Relaxed structures from a DFT study of interstitial H in amorphous In-Ga-Zn oxide (In:Ga:Zn = 1:3:2)

They can include metastable forms and reference structures, such as a clean host or a free molecule. Learned potentials proposed many of the starting structures, and made any amorphous part.

A periodic cell (Ga36HIn12O96Zn24, charge -1), relaxed in HSE06:
169
Lattice="12.8947 0 0 0 12.8947 0 0 0 12.8947" pbc="T T T"
O 11.614 0.181 0.135
O 9.664 2.915 0.234
O 6.613 10.075 0.209
O 9.329 10.697 0.166
O 11.174 8.427 0.35
Ga 10.583 4.514 0.357
O 6.214 6.945 0.44
O 3.243 7.444 0.625
O 6.333 12.728 0.624
Zn 3.474 3.211 0.744
O 7.1 2.939 0.864
O 12.215 3.79 0.92
Ga 0.702 4.981 0.862
In 5.077 8.575 1.002
O 4.094 10.429 1.145
O 0.877 9.772 1.211
Zn 2.284 11.242 1.2
In 6.725 5.076 1.418
Ga 7.645 11.435 1.377
Ga 6.199 1.411 1.495
O 8.952 0.027 1.589
O 0.273 6.626 1.573
Ga 10.065 9.625 1.563
O 2.209 4.397 1.681
O 10.211 5.74 1.656
Ga 11.424 7.085 1.736
Zn 1.761 7.977 1.693
Ga 10.745 12.583 1.697
O 0.844 1.635 1.855
O 4.552 2.068 1.995
Zn 8.85 1.997 2.057
O 11.275 10.897 2.141
O 8.433 9.82 2.41
O 5.078 4.706 2.72
In 12.129 2.599 2.807
O 11.044 8.41 2.932
Zn 4.599 11.449 2.854
O 2.833 12.274 2.852
O 7.83 5.668 3.049
O 4.905 7.875 3.019
O 6.491 11.366 3.024
O 7.17 1.453 3.095
O 10.062 3.207 3.057
O 11.276 0.645 3.162
Zn 2.14 1.166 3.211
In 12.737 9.915 3.243
Ga 9.475 4.923 3.446
Ga 1.881 4.355 3.474
O 1.436 8.605 3.549
Ga 4.671 3.06 3.559
Ga 4.449 6.197 3.587
O 0.078 4.305 3.779
O 2.641 5.966 3.946
O 2.863 2.925 4.035
Ga 7.646 10.243 4.038
O 0.625 11.604 4.208
O 10.732 5.954 4.376
Ga 7.349 0.379 4.542
O 0.484 1.604 4.508
Ga 12.333 0.122 4.565
Zn 4.538 8.888 4.6
O 8.521 11.816 4.606
O 4.008 10.719 4.68
Ga 1.78 7.382 4.836
Zn 7.138 5.686 4.872
Ga 2.391 11.629 4.895
In 10.704 7.93 5.009
O 5.476 2.599 5.09
O 8.459 4.207 5.189
O 5.247 5.946 5.24
O 11.652 9.774 5.179
Ga 12.184 5.066 5.316
O 8.969 9.218 5.263
H 11.025 1.809 5.452
Zn 9.705 2.678 5.543
O 6.426 9.46 5.461
O 2.731 0.415 5.597
O 0.314 6.687 5.669
O 3.307 7.902 5.766
In 9.995 11.063 5.785
O 6.024 12.665 5.774
O 8.072 1.462 5.933
Zn 7.029 3.195 6.116
O 11.681 12.266 6.143
In 1.395 2.183 6.237
Zn 5.234 10.965 6.237
In 4.447 1.276 6.347
O 7.886 6.699 6.338
O 10.81 4.349 6.491
Ga 7.71 8.476 6.461
O 1.809 10.627 6.492
Zn 12.831 10.555 6.508
O 0.429 4.115 6.6
Ga 4.264 6.597 6.679
Zn 9.524 5.739 6.955
O 10.712 7.388 7.008
O 3.139 2.722 7.081
Zn 1.053 5.819 7.401
In 7.303 0.225 7.53
O 2.995 5.569 7.492
O 9.206 11.818 7.561
O 0.006 1.734 7.739
Ga 11.799 3.297 7.713
Zn 11.263 0.369 7.765
O 6.654 3.889 7.886
O 4.297 10.858 7.916
O 5.428 7.06 8.008
Ga 2.624 10.12 8.044
O 5.453 1.195 8.098
O 10.348 2.038 8.112
O 8.287 8.929 8.181
O 12.344 9.706 8.229
Ga 11.845 7.909 8.34
Ga 3.128 3.985 8.36
Zn 6.83 5.704 8.468
O 2.933 8.461 8.704
O 6.787 11.397 8.7
O 0.368 6.87 8.806
Ga 8.457 10.691 8.803
O 8.793 5.997 8.898
Ga 6.226 2.547 9.12
O 7.71 1.39 9.153
O 11.735 4.36 9.2
O 12.036 12.444 9.377
O 1.764 3.656 9.526
Ga 4.515 7.745 9.508
Ga 8.982 7.755 9.468
Ga 5.267 10.738 9.495
Zn 0.372 1.116 9.576
Ga 9.359 1.871 9.621
O 4.413 3.467 9.62
O 1.75 10.808 9.616
Ga 12.783 10.809 9.644
O 10.757 7.847 9.835
O 2.216 0.68 9.856
Zn 10.083 4.965 9.99
Zn 1.671 7.675 10.013
O 5.499 9.089 10.22
O 6.093 5.942 10.41
O 9.114 10.53 10.434
Zn 2.916 2.337 10.522
O 9.178 3.404 10.594
O 3.363 6.733 10.58
In 0.197 4.231 10.715
Ga 2.615 12.062 10.756
O 4.413 11.659 10.88
O 9.821 0.719 10.954
O 6.471 3.039 10.997
Ga 5.241 4.416 10.993
O 8.239 7.881 11.148
O 12.696 2.181 11.257
O 12.128 10.575 11.364
Zn 11.614 7.257 11.455
O 0.489 8.081 11.515
In 10.423 11.771 11.532
O 11.209 5.364 11.697
Ga 7.137 6.607 11.78
Zn 8.045 9.681 11.865
Zn 10.922 1.812 12.097
Ga 8.017 3.322 12.065
O 1.385 5.293 12.08
Ga 3.099 6.109 12.272
O 2.66 2.115 12.359
O 1.813 12.121 12.422
O 4.326 4.705 12.534
O 7.972 5.138 12.562
Ga 12.781 9.409 12.607
Zn 5.193 11.408 12.632
In 0.896 1.093 12.799

A periodic cell (Ga36HIn12O96Zn24, charge +1), relaxed in r2SCAN:
169
Lattice="12.8947 0 0 0 12.8947 0 0 0 12.8947" pbc="T T T"
O 9.319 10.657 0.141
O 11.603 0.169 0.157
Ga 10.607 4.447 0.224
O 6.621 10.048 0.165
O 9.644 2.851 0.3
O 11.186 8.387 0.316
O 6.283 6.886 0.467
O 3.27 7.386 0.638
O 6.288 12.699 0.598
Zn 3.477 3.192 0.713
O 7.002 2.892 0.804
Ga 0.691 4.923 0.796
O 12.199 3.716 0.93
In 5.112 8.522 0.982
O 4.098 10.36 1.122
O 0.869 9.699 1.238
Zn 2.276 11.148 1.175
Ga 7.634 11.417 1.332
In 6.695 4.98 1.396
Ga 6.131 1.37 1.483
O 10.279 5.708 1.533
O 0.312 6.577 1.545
O 8.934 0.02 1.554
O 2.216 4.368 1.623
Ga 10.039 9.593 1.56
Ga 11.481 7.091 1.703
Zn 1.81 7.927 1.723
Ga 10.723 12.558 1.729
O 0.87 1.524 1.954
Zn 8.826 1.969 2.049
O 4.441 1.984 2.079
O 11.245 10.866 2.174
O 8.392 9.826 2.386
O 5.079 4.64 2.764
Zn 4.618 11.383 2.815
O 2.863 12.194 2.789
Zn 2.52 1.177 2.854
In 12.164 2.561 2.861
O 10.951 8.353 2.918
O 7.889 5.384 3.048
O 4.976 7.851 3.018
O 6.491 11.437 3.016
O 7.132 1.524 3.06
O 11.217 0.613 3.226
Ga 9.663 5 3.182
O 10.01 3.155 3.284
In 12.704 9.826 3.265
Ga 1.909 4.417 3.403
Ga 4.681 3.031 3.64
Ga 4.523 6.185 3.613
O 1.463 8.575 3.564
O 0.121 4.332 3.727
O 2.708 5.973 3.932
O 2.805 2.929 4.05
Ga 7.65 10.319 4.017
O 0.633 11.57 4.161
O 10.787 5.915 4.319
Ga 12.406 0.072 4.542
Ga 7.323 0.426 4.495
O 8.55 11.923 4.515
Zn 4.546 8.88 4.572
O 4.013 10.714 4.672
O 0.032 1.776 4.784
Zn 7.215 5.692 4.844
Ga 2.388 11.61 4.847
Ga 1.833 7.369 4.866
In 10.446 7.872 5.034
O 5.462 2.451 5.135
O 11.637 9.683 5.191
Zn 9.492 2.854 5.31
Ga 12.239 5.051 5.286
O 5.343 5.94 5.263
O 8.951 9.431 5.253
O 6.395 9.484 5.425
O 2.716 0.441 5.464
In 10.065 11.154 5.633
O 0.423 6.614 5.718
O 8.148 1.504 5.846
O 8.28 4.341 5.756
O 8.332 6.974 5.78
O 3.372 7.884 5.784
O 6.08 12.638 5.789
In 1.602 2.352 5.944
O 10.871 3.973 6.198
Zn 5.237 10.937 6.229
O 11.729 12.304 6.196
Zn 6.86 3.172 6.271
In 4.43 1.113 6.438
Ga 7.699 8.538 6.381
Zn 12.826 10.412 6.525
O 1.797 10.623 6.481
O 0.475 4.096 6.612
Ga 4.335 6.578 6.702
Zn 9.461 5.56 6.829
O 10.833 7.073 6.949
O 3.233 2.682 7.086
H 12.759 0.888 7.194
Zn 1.155 5.766 7.422
In 7.354 0.207 7.495
O 3.094 5.523 7.532
O 9.241 11.776 7.542
Ga 11.867 3.177 7.583
O 0.267 1.644 7.655
O 4.295 10.877 7.899
O 6.283 3.858 7.963
O 5.54 7.069 8.001
Ga 2.641 10.077 8.017
Zn 10.861 12.843 7.979
O 10.56 1.841 8.117
O 8.308 8.866 8.113
O 5.455 1.026 8.197
O 12.348 9.53 8.236
Ga 11.881 7.7 8.308
Ga 3.199 3.921 8.392
Zn 6.75 5.581 8.586
O 2.967 8.403 8.662
O 6.828 11.385 8.688
O 8.708 5.912 8.754
Ga 8.462 10.608 8.782
O 7.818 1.566 8.941
O 0.405 6.692 8.9
O 11.674 4.268 9.042
Ga 6.154 2.444 9.169
O 1.729 3.582 9.447
Ga 8.948 7.656 9.395
O 12.056 12.31 9.365
Ga 4.56 7.743 9.5
Ga 5.278 10.753 9.477
Zn 0.3 1.018 9.62
Ga 9.451 1.905 9.577
Ga 12.799 10.649 9.649
O 1.759 10.715 9.61
O 4.341 3.332 9.759
O 10.73 7.603 9.768
O 2.15 0.616 9.875
Zn 10.082 4.971 9.87
Zn 1.718 7.633 10.006
O 5.547 9.098 10.193
O 9.173 10.436 10.392
O 6.096 5.856 10.468
Zn 2.797 2.282 10.566
O 9.293 3.386 10.636
In 0.17 4.268 10.578
O 3.416 6.712 10.581
Ga 2.584 11.999 10.761
O 9.813 0.669 10.889
O 4.398 11.644 10.865
O 6.51 2.957 10.992
Ga 5.248 4.321 11.043
O 8.239 7.82 11.089
O 12.659 2.162 11.221
Zn 11.628 7.238 11.429
O 12.13 10.515 11.371
O 0.504 8.051 11.477
In 10.431 11.721 11.531
O 11.264 5.306 11.602
Ga 7.188 6.538 11.799
Zn 8.042 9.628 11.815
O 1.409 5.231 12.025
Zn 10.896 1.771 12.071
Ga 8.034 3.26 12.058
Ga 3.114 6.07 12.267
O 2.622 2.033 12.418
O 1.767 12.045 12.425
O 4.371 4.669 12.597
O 8.052 5.073 12.566
Ga 12.812 9.36 12.608
Zn 5.17 11.352 12.604
In 0.833 1.03 12.832

A periodic cell (Ga36HIn12O96Zn24, charge +1), relaxed in HSE06:
169
Lattice="12.8947 0 0 0 12.8947 0 0 0 12.8947" pbc="T T T"
O 11.605 0.155 0.167
Ga 10.616 4.445 0.231
O 6.622 10.039 0.181
O 9.323 10.65 0.153
O 9.652 2.857 0.288
O 11.18 8.397 0.32
O 6.276 6.879 0.477
O 3.266 7.387 0.624
O 6.292 12.699 0.612
Zn 3.473 3.197 0.708
O 7.019 2.893 0.823
Ga 0.69 4.925 0.796
O 12.201 3.719 0.937
In 5.103 8.509 0.991
O 4.102 10.347 1.118
O 0.856 9.703 1.225
Zn 2.28 11.139 1.171
Ga 7.628 11.412 1.347
In 6.719 4.986 1.411
Ga 6.139 1.37 1.492
O 10.289 5.707 1.535
O 0.299 6.576 1.531
O 8.939 0.011 1.562
O 2.204 4.361 1.624
Ga 10.044 9.597 1.575
Ga 11.477 7.1 1.693
Zn 1.792 7.929 1.698
Ga 10.726 12.553 1.735
O 0.872 1.528 1.94
Zn 8.827 1.967 2.047
O 4.454 1.993 2.078
O 11.248 10.865 2.189
O 8.402 9.828 2.397
O 5.097 4.646 2.766
Zn 4.612 11.361 2.816
O 2.864 12.191 2.792
Zn 2.515 1.171 2.853
In 12.176 2.556 2.857
O 10.957 8.351 2.918
O 7.907 5.397 3.044
O 4.967 7.847 3.02
O 6.49 11.416 3.014
O 7.137 1.509 3.068
O 11.232 0.62 3.217
Ga 9.676 5.003 3.183
O 10.018 3.16 3.283
In 12.708 9.83 3.268
Ga 1.907 4.407 3.401
Ga 4.681 3.038 3.634
Ga 4.52 6.182 3.612
O 1.441 8.56 3.55
O 0.122 4.317 3.73
O 2.709 5.962 3.918
O 2.811 2.93 4.047
Ga 7.653 10.323 4.021
O 0.638 11.565 4.166
O 10.785 5.918 4.33
Ga 12.409 0.068 4.533
Ga 7.333 0.433 4.513
O 8.545 11.921 4.532
Zn 4.559 8.87 4.59
O 4.009 10.703 4.675
O 0.063 1.76 4.763
Zn 7.222 5.711 4.837
Ga 1.831 7.357 4.844
Ga 2.395 11.616 4.854
In 10.459 7.882 5.027
O 5.458 2.473 5.136
O 11.634 9.695 5.182
Zn 9.488 2.871 5.312
Ga 12.24 5.045 5.283
O 5.342 5.942 5.258
O 8.964 9.433 5.251
O 6.41 9.49 5.432
O 2.731 0.442 5.472
In 10.06 11.154 5.64
O 8.276 4.352 5.746
O 0.43 6.597 5.698
O 8.329 6.988 5.782
O 3.368 7.856 5.766
O 6.079 12.652 5.79
O 8.148 1.506 5.863
In 1.597 2.349 5.948
O 10.872 3.983 6.209
Zn 5.239 10.949 6.223
O 11.71 12.313 6.175
Zn 6.865 3.179 6.277
In 4.434 1.137 6.428
Ga 7.72 8.554 6.384
Zn 12.823 10.427 6.519
O 1.795 10.637 6.483
O 0.469 4.088 6.611
Ga 4.325 6.558 6.698
Zn 9.457 5.582 6.819
O 10.829 7.106 6.939
O 3.216 2.676 7.087
H 12.744 0.901 7.182
Zn 1.148 5.772 7.412
In 7.344 0.207 7.498
O 3.085 5.503 7.526
O 9.241 11.77 7.543
O 0.251 1.651 7.641
Ga 11.862 3.185 7.591
O 4.291 10.885 7.895
O 6.344 3.842 7.992
O 5.511 7.041 8.011
Ga 2.636 10.099 8.018
Zn 10.855 12.851 7.972
O 10.549 1.849 8.127
O 8.307 8.87 8.121
O 5.461 1.046 8.173
O 12.341 9.555 8.232
Ga 11.869 7.732 8.3
Ga 3.184 3.909 8.397
Zn 6.751 5.582 8.607
O 2.955 8.422 8.647
O 6.821 11.38 8.664
O 8.72 5.916 8.76
Ga 8.455 10.614 8.785
O 0.396 6.73 8.864
O 7.808 1.501 8.99
O 11.693 4.254 9.066
Ga 6.17 2.432 9.182
O 12.083 12.32 9.323
Ga 8.946 7.655 9.401
O 1.736 3.573 9.47
Ga 4.535 7.76 9.481
Ga 5.273 10.761 9.467
Zn 0.32 1.011 9.606
Ga 9.443 1.885 9.588
O 1.757 10.721 9.615
Ga 12.796 10.665 9.644
O 4.35 3.331 9.746
O 10.726 7.637 9.764
O 2.164 0.609 9.879
Zn 10.083 4.945 9.871
Zn 1.703 7.642 9.99
O 5.532 9.104 10.167
O 9.141 10.465 10.404
O 6.103 5.837 10.485
Zn 2.821 2.267 10.569
O 9.267 3.373 10.629
In 0.174 4.222 10.604
O 3.403 6.738 10.576
Ga 2.591 11.994 10.764
O 9.851 0.653 10.884
O 4.404 11.64 10.866
O 6.501 2.942 11.011
Ga 5.246 4.309 11.041
O 8.224 7.814 11.089
O 12.674 2.143 11.237
Zn 11.637 7.224 11.407
O 12.12 10.533 11.362
O 0.491 8.068 11.47
O 11.264 5.295 11.606
In 10.413 11.709 11.553
Ga 7.179 6.535 11.809
Zn 8.042 9.62 11.829
O 1.394 5.233 12.023
Zn 10.904 1.75 12.086
Ga 8.03 3.264 12.064
Ga 3.104 6.076 12.248
O 2.624 2.027 12.42
O 1.777 12.053 12.427
O 4.34 4.668 12.568
O 8.039 5.072 12.575
Ga 12.791 9.368 12.6
Zn 5.182 11.347 12.608
In 0.847 1.023 12.833

A periodic cell (Ga36HIn12O96Zn24, charge +1), relaxed in r2SCAN:
169
Lattice="12.8947 0 0 0 12.8947 0 0 0 12.8947" pbc="T T T"
O 11.623 0.168 0.13
O 6.618 10.027 0.14
O 9.322 10.665 0.112
Ga 10.616 4.447 0.23
O 9.658 2.858 0.303
O 11.188 8.38 0.3
O 6.261 6.863 0.453
O 3.258 7.42 0.54
O 6.328 12.687 0.554
O 7.036 2.893 0.789
Zn 3.461 3.133 0.755
O 12.197 3.706 0.943
Ga 0.684 4.905 0.864
In 5.129 8.526 0.972
O 4.102 10.36 1.118
O 0.884 9.698 1.234
Zn 2.283 11.162 1.182
Ga 7.655 11.414 1.302
Ga 6.177 1.357 1.445
In 6.746 4.972 1.397
O 8.953 0.014 1.539
O 10.277 5.704 1.536
O 0.312 6.585 1.548
Ga 10.041 9.594 1.532
O 2.25 4.395 1.646
Ga 11.478 7.086 1.698
Zn 1.818 7.932 1.695
Ga 10.74 12.542 1.693
O 0.873 1.53 1.942
O 4.501 1.964 2.023
Zn 8.862 1.956 2.06
O 11.279 10.848 2.116
O 8.397 9.819 2.357
O 5.111 4.628 2.732
Zn 4.625 11.39 2.816
O 2.873 12.202 2.797
In 12.165 2.546 2.864
O 10.938 8.352 2.898
Zn 2.435 1.157 2.986
O 7.155 1.513 3.038
O 4.93 7.823 2.997
O 6.497 11.422 2.982
O 7.92 5.375 3.055
O 11.225 0.595 3.195
Ga 9.694 4.985 3.197
O 10.028 3.142 3.303
In 12.698 9.788 3.259
Ga 1.942 4.33 3.452
Ga 4.713 2.996 3.583
Ga 4.525 6.146 3.596
O 1.474 8.535 3.55
O 0.139 4.317 3.712
O 2.867 2.852 4.017
O 2.728 5.905 3.982
Ga 7.663 10.32 3.992
O 0.65 11.524 4.12
O 10.826 5.914 4.309
Ga 12.417 0.03 4.494
Ga 7.342 0.421 4.477
O 8.563 11.917 4.492
Zn 4.55 8.853 4.57
O 0.118 1.714 4.71
O 4.017 10.687 4.663
Zn 7.236 5.671 4.846
Ga 2.387 11.564 4.841
Ga 1.841 7.332 4.858
In 10.441 7.861 5.019
O 5.489 2.462 5.102
O 5.357 5.902 5.245
O 8.947 9.425 5.228
O 11.629 9.649 5.175
Ga 12.28 5.029 5.289
Zn 9.514 2.846 5.368
O 6.392 9.467 5.405
O 2.681 0.381 5.509
O 0.442 6.597 5.741
In 10.031 11.148 5.689
O 6.083 12.627 5.748
O 8.145 1.503 5.834
O 8.292 4.336 5.783
O 8.338 6.969 5.771
O 3.378 7.851 5.794
O 11.743 12.236 6.11
In 1.421 2.128 6.211
O 10.896 3.998 6.198
Zn 5.253 10.933 6.213
Zn 6.869 3.158 6.269
In 4.433 1.122 6.352
Ga 7.706 8.538 6.367
Zn 12.814 10.379 6.495
O 1.791 10.571 6.46
O 0.504 4.081 6.621
Ga 4.35 6.528 6.668
Zn 9.478 5.562 6.833
O 3.19 2.648 7.047
O 10.815 7.089 6.951
In 7.376 0.191 7.47
Zn 1.168 5.724 7.45
O 9.242 11.823 7.532
Ga 11.834 3.193 7.63
O 3.151 5.55 7.665
Zn 11.28 0.262 7.769
O 0.048 1.653 7.758
O 4.312 10.83 7.89
O 10.378 1.946 8.041
O 6.276 3.838 7.963
O 5.56 7.065 7.962
Ga 2.634 10.107 8.009
O 5.442 1.02 8.117
O 8.311 8.878 8.097
O 12.363 9.537 8.232
Ga 11.876 7.705 8.292
Ga 3.245 3.854 8.353
Zn 6.766 5.551 8.594
O 2.957 8.434 8.722
Ga 8.502 10.642 8.747
O 6.83 11.364 8.683
O 8.702 5.921 8.76
O 0.444 6.76 8.874
O 7.749 1.466 9.017
O 11.686 4.351 9.046
Ga 6.133 2.398 9.157
Ga 8.955 7.675 9.381
Ga 4.596 7.788 9.397
O 11.973 12.339 9.404
O 1.83 3.766 9.535
Ga 5.289 10.764 9.479
Zn 0.299 1.039 9.604
Ga 9.4 1.851 9.571
O 1.738 10.735 9.595
Ga 12.761 10.703 9.62
O 4.367 3.28 9.748
O 10.737 7.617 9.765
O 2.154 0.642 9.863
Zn 10.061 4.958 9.876
H 3.036 5.924 9.906
Zn 1.585 7.892 9.973
O 5.495 9.093 10.228
O 9.18 10.41 10.367
O 6.036 5.855 10.456
O 3.354 6.606 10.526
Zn 2.78 2.311 10.577
O 9.288 3.364 10.616
In 0.143 4.25 10.607
Ga 2.582 12.02 10.753
O 9.763 0.688 10.941
O 4.394 11.649 10.856
O 6.526 2.934 10.989
Ga 5.272 4.271 11.051
O 8.211 7.817 11.064
O 12.659 2.176 11.222
Zn 11.609 7.246 11.436
O 12.129 10.51 11.354
O 0.508 8.052 11.517
In 10.433 11.732 11.464
O 11.254 5.312 11.611
Ga 7.164 6.534 11.776
Zn 8.052 9.629 11.795
Ga 8.055 3.246 12.049
Zn 10.897 1.774 12.068
O 1.369 5.221 12.069
O 2.594 2.037 12.414
Ga 3.057 5.978 12.357
O 1.771 12.038 12.417
O 8.043 5.074 12.53
O 4.328 4.622 12.564
Ga 12.798 9.388 12.619
Zn 5.173 11.35 12.6
In 0.824 1.016 12.835

A periodic cell (Ga36HIn12O96Zn24, charge +1), relaxed in HSE06:
169
Lattice="12.8947 0 0 0 12.8947 0 0 0 12.8947" pbc="T T T"
O 11.626 0.156 0.143
O 9.319 10.656 0.125
Ga 10.632 4.449 0.235
O 6.611 10.009 0.157
O 9.676 2.867 0.287
O 11.182 8.392 0.304
O 6.256 6.857 0.463
O 3.258 7.421 0.527
O 6.348 12.683 0.555
O 7.079 2.89 0.806
Zn 3.459 3.124 0.752
Ga 0.69 4.911 0.855
O 12.205 3.717 0.95
In 5.123 8.518 0.984
O 4.101 10.352 1.122
O 0.87 9.703 1.226
Zn 2.284 11.162 1.187
Ga 7.654 11.408 1.316
Ga 6.2 1.354 1.441
In 6.769 4.976 1.408
O 8.963 0.009 1.548
O 10.291 5.707 1.535
O 0.304 6.585 1.531
Ga 10.045 9.601 1.548
O 2.242 4.391 1.641
Ga 11.478 7.097 1.688
Zn 1.803 7.935 1.672
Ga 10.747 12.544 1.706
O 0.859 1.53 1.925
O 4.541 1.983 1.995
Zn 8.862 1.961 2.05
O 11.278 10.851 2.137
O 8.405 9.823 2.368
O 5.138 4.635 2.734
Zn 4.612 11.377 2.824
O 2.861 12.204 2.815
In 12.176 2.544 2.857
O 10.946 8.351 2.898
O 7.164 1.497 3.042
O 7.941 5.388 3.048
O 4.924 7.818 2.999
O 6.491 11.401 2.977
Zn 2.355 1.14 3.062
O 11.238 0.607 3.2
Ga 9.71 4.992 3.194
O 10.041 3.151 3.298
In 12.698 9.786 3.263
Ga 1.946 4.319 3.443
O 1.451 8.516 3.539
Ga 4.726 2.991 3.557
Ga 4.527 6.14 3.596
O 0.146 4.294 3.724
O 2.889 2.854 3.989
O 2.732 5.892 3.965
Ga 7.66 10.326 3.995
O 0.651 11.508 4.136
O 10.828 5.918 4.318
Ga 12.422 0.019 4.488
Ga 7.348 0.43 4.492
O 8.553 11.917 4.504
Zn 4.564 8.841 4.586
O 0.218 1.671 4.66
O 4.012 10.673 4.67
Zn 7.245 5.692 4.834
Ga 1.842 7.315 4.836
Ga 2.392 11.563 4.855
In 10.448 7.868 5.014
O 5.488 2.479 5.093
O 5.359 5.91 5.244
O 8.956 9.429 5.224
O 11.623 9.657 5.17
Ga 12.282 5.02 5.288
Zn 9.503 2.864 5.36
O 6.405 9.474 5.414
O 2.696 0.379 5.521
O 0.454 6.573 5.723
In 10.021 11.151 5.69
O 6.08 12.641 5.748
O 8.144 1.507 5.847
O 8.286 4.348 5.772
O 8.341 6.985 5.768
O 3.374 7.824 5.779
O 11.717 12.25 6.091
In 1.407 2.118 6.236
O 10.895 3.999 6.204
Zn 5.252 10.945 6.213
In 4.437 1.151 6.336
Zn 6.869 3.167 6.271
Ga 7.725 8.554 6.367
Zn 12.807 10.388 6.491
O 1.783 10.588 6.472
O 0.492 4.068 6.626
Ga 4.34 6.509 6.667
Zn 9.474 5.58 6.823
O 10.816 7.113 6.94
O 3.175 2.649 7.043
Zn 1.161 5.727 7.44
In 7.368 0.194 7.47
O 9.225 11.812 7.524
Ga 11.823 3.198 7.641
O 3.141 5.532 7.662
Zn 11.274 0.268 7.764
O 0.031 1.656 7.751
O 4.301 10.841 7.891
O 6.329 3.827 7.988
O 5.531 7.045 7.973
Ga 2.624 10.131 8.018
O 5.451 1.048 8.089
O 10.372 1.948 8.059
O 8.308 8.882 8.103
O 12.36 9.554 8.233
Ga 11.863 7.73 8.287
Ga 3.228 3.843 8.359
Zn 6.767 5.553 8.615
O 2.943 8.453 8.711
Ga 8.486 10.648 8.749
O 6.817 11.365 8.661
O 8.713 5.926 8.763
O 0.431 6.783 8.845
O 7.74 1.414 9.053
O 11.699 4.337 9.068
Ga 6.149 2.392 9.166
Ga 8.951 7.674 9.386
Ga 4.577 7.819 9.375
O 11.993 12.344 9.377
O 1.824 3.741 9.541
Ga 5.281 10.783 9.473
Zn 0.309 1.029 9.597
Ga 9.39 1.833 9.581
O 1.731 10.738 9.607
Ga 12.754 10.713 9.623
O 4.372 3.28 9.737
O 10.73 7.647 9.762
O 2.161 0.631 9.864
Zn 10.062 4.936 9.879
H 3.06 5.944 9.888
Zn 1.572 7.887 9.959
O 5.486 9.109 10.202
O 9.143 10.44 10.378
O 6.048 5.833 10.473
O 3.357 6.624 10.514
Zn 2.797 2.295 10.576
O 9.262 3.353 10.606
In 0.149 4.218 10.622
Ga 2.583 12.017 10.761
O 9.793 0.674 10.937
O 4.395 11.65 10.862
O 6.517 2.92 11.008
Ga 5.27 4.26 11.049
O 8.196 7.81 11.062
O 12.67 2.163 11.233
Zn 11.611 7.241 11.422
O 12.112 10.526 11.353
O 0.493 8.074 11.505
In 10.408 11.72 11.49
O 11.26 5.307 11.613
Ga 7.155 6.531 11.788
Zn 8.044 9.619 11.807
Zn 10.906 1.755 12.078
Ga 8.057 3.253 12.052
O 1.363 5.23 12.058
Ga 3.057 5.983 12.34
O 2.585 2.037 12.41
O 1.776 12.046 12.422
O 4.305 4.618 12.539
O 8.033 5.075 12.54
Ga 12.782 9.398 12.613
Zn 5.183 11.345 12.608
In 0.833 1.011 12.834
